Relaxed structures from a DFT study of W on Rh's site at the 1/2⟨110⟩ edge dislocation in Rh (Fm-3m)

They can include metastable forms and reference structures, such as a clean host or a free molecule. Learned potentials proposed many of the starting structures, and made any amorphous part.

The defect in the dipole's cell (Rh743W), relaxed in PBEsol with the first 502 atoms held:
744
Lattice="41.6992 0 0 0.0692 26.1953 2.3156 0 0 9.2623" pbc="T T T"
Rh 16.78 1.034 0.742
Rh 36.153 1.019 0.745
Rh 14 1.176 0.719
Rh 11.214 1.309 0.691
Rh 22.491 7.32 0.716
Rh 25.157 7.276 0.715
Rh 27.825 7.275 0.715
Rh 30.493 7.317 0.715
Rh 19.832 7.403 0.717
Rh 33.156 7.396 0.716
Rh 17.188 7.516 0.725
Rh 35.806 7.503 0.72
Rh 38.43 7.634 0.739
Rh 25.084 0.738 0.801
Rh 27.861 0.737 0.801
Rh 22.314 0.795 0.788
Rh 30.628 0.792 0.788
Rh 19.55 0.901 0.766
Rh 33.389 0.894 0.767
Rh 14.578 7.658 0.751
Rh 12.017 7.824 0.811
Rh 41.007 7.792 0.788
Rh 1.848 7.905 0.868
Rh 4.384 7.889 0.949
Rh 9.481 7.899 0.9
Rh 6.939 7.875 0.963
Rh 7.033 3.547 1.344
Rh 12.718 3.399 1.441
Rh 1.308 3.503 1.411
Rh 9.903 3.521 1.391
Rh 4.162 3.551 1.354
Rh 23.942 16.073 1.432
Rh 26.51 16.068 1.42
Rh 29.078 16.066 1.433
Rh 23.738 2.932 1.529
Rh 26.478 2.904 1.532
Rh 29.216 2.93 1.529
Rh 20.998 3.008 1.517
Rh 31.953 3.004 1.519
Rh 18.252 3.119 1.499
Rh 34.696 3.109 1.502
Rh 37.447 3.234 1.481
Rh 15.493 3.253 1.474
Rh 40.213 3.371 1.452
Rh 21.224 9.548 1.485
Rh 23.859 9.484 1.477
Rh 26.498 9.463 1.474
Rh 29.138 9.481 1.477
Rh 31.776 9.541 1.483
Rh 18.597 9.649 1.496
Rh 34.407 9.638 1.492
Rh 15.987 9.783 1.515
Rh 37.022 9.764 1.509
Rh 13.395 9.936 1.548
Rh 21.361 16.123 1.467
Rh 31.661 16.115 1.47
Rh 34.248 16.243 1.51
Rh 18.775 16.253 1.508
Rh 16.181 16.405 1.539
Rh 10.809 10.058 1.59
Rh 13.569 16.535 1.557
Rh 5.607 5.671 1.94
Rh 2.731 5.662 2.002
Rh 8.459 5.662 1.965
Rh 11.401 5.601 2.108
Rh 25.235 18.293 2.093
Rh 27.79 18.286 2.097
Rh 16.992 5.339 2.244
Rh 35.967 5.327 2.25
Rh 14.24 5.472 2.208
Rh 38.702 5.452 2.223
Rh 41.498 5.583 2.156
Rh 22.575 11.704 2.241
Rh 25.194 11.664 2.229
Rh 27.812 11.662 2.229
Rh 30.432 11.698 2.241
Rh 22.695 18.273 2.163
Rh 30.329 18.262 2.172
Rh 20.159 18.365 2.249
Rh 22.426 5.138 2.272
Rh 25.132 5.09 2.277
Rh 27.836 5.09 2.277
Rh 30.541 5.136 2.273
Rh 19.714 5.225 2.262
Rh 33.25 5.219 2.264
Rh 19.958 11.789 2.258
Rh 33.052 11.78 2.257
Rh 17.351 11.916 2.278
Rh 35.662 11.901 2.276
Rh 14.754 12.065 2.305
Rh 12.157 12.201 2.336
Rh 32.866 18.359 2.256
Rh 17.592 18.531 2.305
Rh 14.976 18.669 2.328
Rh 18.145 25.012 2.33
Rh 34.92 25 2.33
Rh 15.367 25.154 2.306
Rh 12.598 25.284 2.283
Rh 23.721 24.787 2.385
Rh 26.539 24.764 2.396
Rh 29.353 24.784 2.384
Rh 20.931 24.876 2.357
Rh 32.139 24.871 2.355
Rh 15.391 1.105 3.046
Rh 37.538 1.086 3.05
Rh 12.607 1.247 3.021
Rh 9.82 1.358 2.991
Rh 23.824 7.293 3.031
Rh 26.491 7.27 3.03
Rh 29.16 7.291 3.031
Rh 21.16 7.357 3.032
Rh 31.826 7.352 3.031
Rh 34.484 7.447 3.033
Rh 18.507 7.456 3.035
Rh 15.878 7.583 3.05
Rh 37.122 7.566 3.042
Rh 21.312 13.932 3.018
Rh 23.912 13.874 2.99
Rh 26.507 13.86 2.98
Rh 29.102 13.869 2.991
Rh 31.704 13.924 3.019
Rh 34.305 14.039 3.05
Rh 26.473 0.73 3.118
Rh 20.932 0.843 3.093
Rh 23.698 0.76 3.112
Rh 29.246 0.758 3.112
Rh 32.009 0.839 3.093
Rh 18.166 0.966 3.069
Rh 34.77 0.955 3.071
Rh 13.291 7.742 3.093
Rh 39.725 7.71 3.074
Rh 0.58 7.864 3.14
Rh 18.713 14.05 3.051
Rh 16.117 14.2 3.079
Rh 13.514 14.338 3.102
Rh 16.527 20.783 3.133
Rh 13.798 20.905 3.111
Rh 3.115 7.908 3.229
Rh 10.748 7.88 3.169
Rh 19.302 20.645 3.183
Rh 33.753 20.635 3.176
Rh 5.66 7.875 3.282
Rh 8.213 7.888 3.255
Rh 22.202 20.537 3.324
Rh 30.872 20.53 3.307
Rh 25.11 20.503 3.421
Rh 27.954 20.499 3.417
Rh 2.727 3.541 3.696
Rh 5.598 3.55 3.658
Rh 8.47 3.543 3.677
Rh 11.318 3.47 3.736
Rh 25.227 16.07 3.738
Rh 27.792 16.065 3.739
Rh 25.108 2.911 3.847
Rh 27.847 2.91 3.847
Rh 22.369 2.965 3.84
Rh 30.584 2.962 3.841
Rh 19.627 3.06 3.824
Rh 33.324 3.054 3.827
Rh 16.875 3.184 3.803
Rh 36.07 3.17 3.808
Rh 14.108 3.325 3.774
Rh 38.828 3.302 3.783
Rh 41.604 3.441 3.75
Rh 22.541 9.511 3.796
Rh 25.179 9.468 3.791
Rh 27.818 9.467 3.79
Rh 30.457 9.506 3.795
Rh 19.909 9.594 3.805
Rh 33.093 9.586 3.803
Rh 17.29 9.713 3.82
Rh 35.717 9.698 3.815
Rh 38.323 9.835 3.837
Rh 14.689 9.859 3.846
Rh 22.653 16.088 3.763
Rh 30.368 16.08 3.765
Rh 20.069 16.18 3.804
Rh 32.954 16.171 3.806
Rh 17.48 16.331 3.841
Rh 12.102 10.006 3.884
Rh 9.517 10.087 3.924
Rh 14.877 16.474 3.865
Rh 20.824 22.717 3.941
Rh 32.239 22.713 3.938
Rh 18.038 22.864 3.904
Rh 15.274 23.003 3.876
Rh 23.664 22.631 3.999
Rh 26.537 22.621 4.026
Rh 29.408 22.625 3.994
Rh 9.921 5.642 4.338
Rh 4.181 5.672 4.271
Rh 7.027 5.668 4.258
Rh 1.252 5.631 4.398
Rh 23.962 18.278 4.437
Rh 26.513 18.297 4.4
Rh 29.061 18.266 4.444
Rh 15.623 5.404 4.545
Rh 12.839 5.542 4.488
Rh 40.089 5.519 4.515
Rh 26.503 11.659 4.543
Rh 21.428 18.301 4.524
Rh 31.596 18.293 4.532
Rh 23.779 5.109 4.591
Rh 26.484 5.084 4.593
Rh 29.188 5.107 4.591
Rh 21.071 5.178 4.583
Rh 31.895 5.173 4.585
Rh 18.355 5.279 4.57
Rh 34.607 5.27 4.573
Rh 37.33 5.388 4.554
Rh 21.266 11.741 4.565
Rh 23.885 11.679 4.55
Rh 29.122 11.675 4.55
Rh 31.743 11.733 4.564
Rh 18.653 11.848 4.583
Rh 34.359 11.836 4.581
Rh 16.052 11.989 4.606
Rh 13.456 12.138 4.636
Rh 18.882 18.449 4.597
Rh 16.289 18.604 4.635
Rh 16.755 25.083 4.633
Rh 13.981 25.221 4.61
Rh 22.324 24.823 4.688
Rh 25.126 24.769 4.709
Rh 27.951 24.767 4.708
Rh 30.748 24.82 4.686
Rh 19.538 24.941 4.658
Rh 33.53 24.933 4.658
Rh 11.214 1.309 5.322
Rh 22.491 7.32 5.347
Rh 25.157 7.276 5.346
Rh 27.825 7.275 5.346
Rh 30.493 7.317 5.347
Rh 19.832 7.403 5.348
Rh 33.156 7.396 5.347
Rh 22.613 13.896 5.318
Rh 25.21 13.864 5.298
Rh 27.803 13.86 5.298
Rh 30.403 13.889 5.319
Rh 20.012 13.984 5.35
Rh 25.084 0.738 5.432
Rh 27.861 0.737 5.432
Rh 22.314 0.795 5.419
Rh 30.628 0.792 5.419
Rh 19.55 0.901 5.397
Rh 33.389 0.894 5.398
Rh 16.78 1.034 5.373
Rh 36.153 1.019 5.376
Rh 14 1.176 5.35
Rh 17.188 7.516 5.356
Rh 35.806 7.503 5.351
Rh 38.43 7.634 5.37
Rh 14.578 7.658 5.382
Rh 12.017 7.824 5.443
Rh 41.007 7.792 5.419
Rh 33.005 13.975 5.351
Rh 17.415 14.124 5.381
Rh 14.817 14.272 5.407
Rh 15.16 20.847 5.436
Rh 1.848 7.905 5.5
Rh 9.481 7.899 5.531
Rh 32.336 20.574 5.542
Rh 17.906 20.715 5.468
Rh 4.384 7.889 5.58
Rh 6.939 7.875 5.594
Rh 20.728 20.582 5.555
Rh 23.672 20.511 5.707
Rh 26.531 20.5 5.743
Rh 29.397 20.505 5.696
Rh 1.308 3.503 6.042
Rh 7.033 3.547 5.975
Rh 9.903 3.521 6.022
Rh 4.162 3.551 5.985
Rh 20.998 3.008 6.148
Rh 18.252 3.119 6.13
Rh 34.696 3.109 6.133
Rh 37.447 3.234 6.112
Rh 15.493 3.252 6.105
Rh 12.718 3.399 6.072
Rh 40.213 3.371 6.083
Rh 21.224 9.548 6.116
Rh 23.859 9.484 6.108
Rh 26.498 9.463 6.105
Rh 29.138 9.481 6.108
Rh 31.776 9.541 6.114
Rh 18.597 9.649 6.127
Rh 34.407 9.638 6.123
Rh 15.987 9.783 6.147
Rh 37.022 9.764 6.14
Rh 21.361 16.123 6.098
Rh 23.942 16.073 6.063
Rh 26.51 16.068 6.051
Rh 29.078 16.066 6.064
Rh 31.661 16.115 6.101
Rh 34.248 16.243 6.141
Rh 18.775 16.253 6.139
Rh 23.738 2.932 6.16
Rh 26.478 2.904 6.163
Rh 29.216 2.93 6.161
Rh 31.953 3.004 6.15
Rh 13.395 9.936 6.179
Rh 10.809 10.058 6.221
Rh 16.181 16.405 6.17
Rh 13.569 16.535 6.188
Rh 19.427 22.79 6.237
Rh 33.633 22.782 6.235
Rh 16.654 22.935 6.205
Rh 13.897 23.066 6.181
Rh 25.101 22.624 6.336
Rh 27.972 22.62 6.333
Rh 22.235 22.659 6.284
Rh 30.832 22.655 6.279
Rh 2.731 5.662 6.633
Rh 5.607 5.671 6.571
Rh 8.459 5.662 6.597
Rh 11.401 5.601 6.739
Rh 25.235 18.293 6.724
Rh 27.79 18.286 6.728
Rh 14.24 5.472 6.839
Rh 41.498 5.583 6.787
Rh 22.695 18.273 6.794
Rh 30.329 18.262 6.803
Rh 22.426 5.138 6.903
Rh 25.132 5.09 6.908
Rh 27.836 5.09 6.908
Rh 30.541 5.136 6.904
Rh 19.714 5.225 6.893
Rh 33.25 5.219 6.895
Rh 16.992 5.339 6.875
Rh 35.967 5.327 6.881
Rh 38.702 5.452 6.854
Rh 22.575 11.704 6.872
Rh 25.194 11.664 6.86
Rh 27.812 11.662 6.861
Rh 30.432 11.698 6.872
Rh 19.958 11.789 6.889
Rh 33.052 11.78 6.888
Rh 17.351 11.916 6.909
Rh 35.662 11.901 6.907
Rh 14.754 12.065 6.936
Rh 20.159 18.365 6.88
Rh 32.866 18.359 6.887
Rh 17.592 18.531 6.936
Rh 15.367 25.154 6.937
Rh 12.598 25.284 6.914
Rh 12.157 12.201 6.967
Rh 14.976 18.669 6.959
Rh 23.721 24.787 7.016
Rh 26.539 24.764 7.027
Rh 29.353 24.784 7.015
Rh 20.931 24.876 6.988
Rh 32.139 24.871 6.986
Rh 18.145 25.012 6.961
Rh 34.92 25 6.961
Rh 9.82 1.358 7.622
Rh 21.312 13.932 7.649
Rh 23.912 13.874 7.621
Rh 26.507 13.86 7.611
Rh 29.102 13.869 7.622
Rh 31.704 13.924 7.65
Rh 26.473 0.73 7.749
Rh 20.932 0.843 7.724
Rh 23.698 0.76 7.743
Rh 29.246 0.758 7.742
Rh 32.009 0.839 7.724
Rh 18.166 0.966 7.7
Rh 34.77 0.955 7.702
Rh 15.391 1.105 7.677
Rh 37.538 1.086 7.681
Rh 12.607 1.247 7.652
Rh 23.824 7.293 7.662
Rh 26.491 7.27 7.661
Rh 29.16 7.291 7.662
Rh 21.16 7.357 7.663
Rh 31.826 7.352 7.662
Rh 34.484 7.447 7.663
Rh 18.507 7.456 7.666
Rh 15.878 7.583 7.681
Rh 37.122 7.566 7.673
Rh 13.291 7.742 7.723
Rh 39.725 7.71 7.705
Rh 34.305 14.039 7.682
Rh 18.713 14.05 7.682
Rh 16.117 14.2 7.711
Rh 13.514 14.338 7.733
Rh 13.798 20.905 7.742
Rh 0.58 7.864 7.771
Rh 10.748 7.88 7.8
Rh 19.302 20.645 7.814
Rh 33.753 20.635 7.808
Rh 16.527 20.783 7.764
Rh 3.115 7.909 7.86
Rh 5.66 7.875 7.913
Rh 8.213 7.888 7.885
Rh 30.872 20.53 7.938
Rh 22.202 20.537 7.955
Rh 27.955 20.499 8.048
Rh 25.11 20.503 8.052
Rh 2.727 3.541 8.327
Rh 5.598 3.55 8.288
Rh 8.47 3.543 8.308
Rh 16.874 3.183 8.434
Rh 36.07 3.17 8.439
Rh 14.108 3.325 8.405
Rh 38.828 3.302 8.414
Rh 41.604 3.441 8.381
Rh 11.318 3.469 8.366
Rh 22.541 9.511 8.427
Rh 25.179 9.468 8.421
Rh 27.818 9.467 8.421
Rh 30.457 9.506 8.426
Rh 19.909 9.594 8.436
Rh 33.093 9.586 8.434
Rh 35.717 9.698 8.446
Rh 22.653 16.088 8.394
Rh 25.227 16.07 8.369
Rh 27.792 16.065 8.37
Rh 30.368 16.08 8.396
Rh 20.069 16.18 8.434
Rh 32.954 16.171 8.437
Rh 25.108 2.911 8.478
Rh 27.847 2.91 8.478
Rh 22.369 2.965 8.471
Rh 30.584 2.962 8.472
Rh 19.627 3.06 8.455
Rh 33.324 3.054 8.457
Rh 17.29 9.713 8.451
Rh 38.323 9.835 8.468
Rh 14.689 9.859 8.477
Rh 12.102 10.006 8.515
Rh 17.48 16.331 8.471
Rh 14.877 16.474 8.496
Rh 18.038 22.864 8.535
Rh 15.274 23.003 8.507
Rh 9.517 10.087 8.555
Rh 23.664 22.631 8.631
Rh 29.408 22.625 8.625
Rh 20.824 22.717 8.572
Rh 32.239 22.713 8.569
Rh 26.537 22.621 8.657
Rh 4.181 5.672 8.902
Rh 7.027 5.668 8.889
Rh 1.251 5.631 9.029
Rh 9.921 5.642 8.969
Rh 26.513 18.297 9.031
Rh 12.839 5.542 9.119
Rh 40.089 5.519 9.145
Rh 23.962 18.278 9.068
Rh 29.061 18.266 9.075
Rh 23.779 5.109 9.221
Rh 26.484 5.084 9.224
Rh 29.188 5.107 9.222
Rh 21.071 5.178 9.214
Rh 31.895 5.173 9.216
Rh 18.355 5.279 9.201
Rh 34.607 5.27 9.204
Rh 15.623 5.404 9.176
Rh 37.33 5.388 9.185
Rh 21.266 11.741 9.196
Rh 23.885 11.679 9.181
Rh 26.503 11.659 9.174
Rh 29.122 11.675 9.181
Rh 31.743 11.733 9.195
Rh 18.653 11.848 9.214
Rh 34.359 11.836 9.212
Rh 16.052 11.989 9.237
Rh 21.428 18.301 9.155
Rh 31.596 18.293 9.163
Rh 18.882 18.449 9.228
Rh 13.981 25.221 9.241
Rh 13.456 12.138 9.266
Rh 16.289 18.604 9.266
Rh 22.324 24.823 9.319
Rh 25.126 24.769 9.34
Rh 27.95 24.767 9.339
Rh 30.748 24.82 9.317
Rh 19.538 24.941 9.289
Rh 33.53 24.933 9.288
Rh 16.755 25.083 9.264
Rh 22.613 13.896 9.949
Rh 25.21 13.864 9.928
Rh 27.803 13.861 9.929
Rh 30.403 13.889 9.95
Rh 20.012 13.984 9.981
Rh 33.005 13.975 9.982
Rh 17.415 14.124 10.012
Rh 14.817 14.272 10.038
Rh 17.906 20.715 10.099
Rh 15.16 20.847 10.066
Rh 20.728 20.582 10.186
Rh 32.336 20.574 10.173
Rh 23.673 20.511 10.338
Rh 29.397 20.505 10.327
Rh 26.531 20.5 10.374
Rh 16.654 22.935 10.836
Rh 13.897 23.066 10.812
Rh 22.235 22.659 10.915
Rh 30.833 22.655 10.91
Rh 19.427 22.79 10.867
Rh 33.633 22.782 10.866
Rh 25.101 22.624 10.966
Rh 27.972 22.619 10.964
Rh 38.925 1.153 0.724
Rh 0.006 1.286 0.7
Rh 2.791 1.38 0.671
Rh 5.601 1.408 0.656
Rh 8.422 1.389 0.664
Rh 39.621 9.912 1.538
Rh 36.844 16.389 1.54
Rh 0.509 10.041 1.577
Rh 3.093 10.103 1.613
Rh 5.663 10.1 1.632
Rh 8.229 10.101 1.623
Rh 39.458 16.518 1.559
Rh 0.387 16.616 1.57
Rh 10.942 16.632 1.567
Rh 3.026 16.681 1.568
Rh 5.667 16.705 1.58
Rh 8.304 16.691 1.576
Rh 4.287 25.432 2.25
Rh 7.062 25.436 2.249
Rh 38.261 12.042 2.299
Rh 40.86 12.178 2.329
Rh 35.436 18.518 2.308
Rh 38.053 18.652 2.329
Rh 1.673 18.844 2.349
Rh 12.332 18.779 2.333
Rh 40.702 18.76 2.338
Rh 4.329 18.891 2.349
Rh 7.005 18.895 2.339
Rh 9.674 18.857 2.334
Rh 37.692 25.135 2.309
Rh 40.458 25.262 2.287
Rh 1.518 25.37 2.265
Rh 9.835 25.385 2.261
Rh 1.766 12.27 2.362
Rh 4.365 12.304 2.385
Rh 6.96 12.304 2.387
Rh 9.557 12.28 2.368
Rh 40.314 1.222 3.028
Rh 1.398 1.34 3
Rh 4.191 1.401 2.977
Rh 7.015 1.405 2.972
Rh 36.902 14.181 3.077
Rh 39.504 14.317 3.098
Rh 0.413 14.406 3.112
Rh 10.901 14.439 3.119
Rh 3.044 14.492 3.134
Rh 5.672 14.49 3.136
Rh 8.284 14.495 3.134
Rh 36.519 20.767 3.131
Rh 39.245 20.885 3.114
Rh 0.256 20.988 3.097
Rh 2.968 21.046 3.099
Rh 11.085 21.004 3.098
Rh 5.675 21.088 3.087
Rh 8.376 21.065 3.094
Rh 35.543 16.316 3.842
Rh 1.568 23.199 3.842
Rh 9.784 23.215 3.842
Rh 4.303 23.256 3.835
Rh 7.042 23.262 3.836
Rh 40.914 9.981 3.873
Rh 1.802 10.083 3.913
Rh 4.379 10.105 3.943
Rh 6.946 10.099 3.947
Rh 38.147 16.454 3.865
Rh 12.258 16.588 3.878
Rh 40.771 16.57 3.879
Rh 1.712 16.667 3.891
Rh 4.342 16.711 3.895
Rh 6.985 16.702 3.892
Rh 9.625 16.665 3.887
Rh 35.018 22.852 3.903
Rh 37.777 22.985 3.878
Rh 12.524 23.124 3.856
Rh 40.528 23.103 3.858
Rh 36.963 11.97 4.603
Rh 39.562 12.114 4.629
Rh 34.147 18.441 4.602
Rh 36.74 18.588 4.638
Rh 13.653 18.728 4.647
Rh 39.358 18.709 4.65
Rh 36.307 25.069 4.634
Rh 39.076 25.2 4.613
Rh 0.139 25.321 4.59
Rh 11.217 25.34 4.586
Rh 2.901 25.403 4.571
Rh 5.674 25.442 4.562
Rh 8.45 25.418 4.568
Rh 0.464 12.232 4.662
Rh 10.857 12.247 4.668
Rh 3.066 12.3 4.691
Rh 5.663 12.307 4.705
Rh 8.257 12.298 4.696
Rh 0.346 18.808 4.652
Rh 11.003 18.823 4.651
W 3.001 18.876 4.652
Rh 5.656 18.9 4.652
Rh 8.357 18.882 4.652
Rh 0.005 1.286 5.33
Rh 2.791 1.378 5.304
Rh 5.602 1.408 5.286
Rh 8.419 1.387 5.295
Rh 38.927 1.151 5.354
Rh 35.604 14.11 5.38
Rh 38.204 14.252 5.404
Rh 12.209 14.394 5.426
Rh 40.815 14.378 5.423
Rh 1.734 14.465 5.44
Rh 9.591 14.473 5.443
Rh 37.882 20.829 5.436
Rh 40.604 20.939 5.42
Rh 1.622 21.016 5.407
Rh 9.732 21.042 5.41
Rh 12.441 20.958 5.419
Rh 4.312 21.067 5.402
Rh 7.023 21.082 5.405
Rh 4.354 14.506 5.453
Rh 6.971 14.509 5.453
Rh 35.143 20.702 5.464
Rh 39.62 9.909 6.169
Rh 0.509 10.042 6.208
Rh 3.093 10.102 6.246
Rh 36.843 16.388 6.171
Rh 39.457 16.519 6.187
Rh 0.386 16.615 6.201
Rh 10.942 16.632 6.199
Rh 3.026 16.695 6.197
Rh 5.669 16.704 6.211
Rh 8.305 16.692 6.203
Rh 36.399 22.92 6.205
Rh 39.15 23.047 6.183
Rh 0.181 23.172 6.17
Rh 2.936 23.235 6.151
Rh 8.416 23.246 6.153
Rh 11.154 23.175 6.164
Rh 5.689 23.286 6.155
Rh 5.663 10.101 6.263
Rh 8.23 10.098 6.255
Rh 38.263 12.042 6.93
Rh 35.436 18.519 6.94
Rh 37.691 25.136 6.94
Rh 40.455 25.264 6.919
Rh 1.52 25.37 6.895
Rh 4.285 25.432 6.88
Rh 7.065 25.438 6.881
Rh 9.836 25.386 6.892
Rh 40.861 12.18 6.96
Rh 1.765 12.271 6.992
Rh 4.366 12.305 7.016
Rh 6.959 12.307 7.018
Rh 9.556 12.28 6.999
Rh 38.052 18.652 6.963
Rh 1.673 18.845 6.955
Rh 12.332 18.779 6.966
Rh 40.702 18.763 6.964
Rh 4.328 18.893 6.954
Rh 7.004 18.898 6.964
Rh 9.674 18.858 6.969
Rh 1.397 1.341 7.631
Rh 4.192 1.402 7.607
Rh 7.015 1.404 7.604
Rh 40.314 1.221 7.66
Rh 36.903 14.182 7.708
Rh 39.507 14.318 7.729
Rh 0.425 14.427 7.748
Rh 39.247 20.886 7.741
Rh 0.259 20.987 7.727
Rh 11.085 21.004 7.729
Rh 2.967 21.058 7.728
Rh 5.673 21.087 7.718
Rh 8.375 21.066 7.721
Rh 10.9 14.44 7.75
Rh 3.044 14.472 7.776
Rh 5.662 14.512 7.77
Rh 8.282 14.495 7.765
Rh 36.519 20.767 7.762
Rh 40.914 9.982 8.503
Rh 1.802 10.082 8.544
Rh 35.544 16.317 8.473
Rh 38.147 16.456 8.497
Rh 12.257 16.588 8.509
Rh 40.77 16.572 8.509
Rh 1.707 16.657 8.519
Rh 4.346 16.702 8.525
Rh 6.985 16.704 8.522
Rh 9.624 16.666 8.518
Rh 35.018 22.852 8.534
Rh 37.778 22.985 8.508
Rh 12.524 23.124 8.487
Rh 40.524 23.104 8.49
Rh 1.565 23.198 8.468
Rh 9.783 23.215 8.473
Rh 4.306 23.256 8.46
Rh 7.046 23.263 8.468
Rh 4.38 10.104 8.574
Rh 6.946 10.1 8.577
Rh 36.963 11.97 9.233
Rh 34.143 18.441 9.233
Rh 39.075 25.2 9.246
Rh 0.139 25.32 9.222
Rh 11.217 25.34 9.218
Rh 2.901 25.407 9.201
Rh 5.674 25.44 9.195
Rh 8.451 25.417 9.202
Rh 39.561 12.114 9.26
Rh 0.463 12.234 9.292
Rh 10.857 12.248 9.299
Rh 3.066 12.294 9.323
Rh 5.663 12.31 9.335
Rh 8.257 12.299 9.326
Rh 36.738 18.588 9.269
Rh 13.658 18.728 9.279
Rh 39.371 18.71 9.281
Rh 0.312 18.806 9.283
Rh 11.005 18.823 9.282
Rh 3 18.873 9.283
Rh 5.692 18.9 9.283
Rh 8.343 18.882 9.283
Rh 36.307 25.068 9.266
Rh 35.604 14.11 10.011
Rh 38.203 14.252 10.035
Rh 1.615 21.023 10.039
Rh 9.731 21.04 10.041
Rh 4.319 21.074 10.035
Rh 7.024 21.082 10.038
Rh 12.209 14.394 10.057
Rh 40.812 14.377 10.054
Rh 1.732 14.464 10.077
Rh 4.355 14.506 10.089
Rh 6.974 14.508 10.084
Rh 9.591 14.473 10.074
Rh 35.145 20.702 10.095
Rh 37.884 20.828 10.066
Rh 40.603 20.939 10.053
Rh 12.441 20.958 10.05
Rh 36.4 22.92 10.836
Rh 39.152 23.046 10.815
Rh 0.2 23.154 10.797
Rh 8.414 23.245 10.785
Rh 11.152 23.174 10.794
Rh 2.936 23.251 10.769
Rh 5.671 23.265 10.781
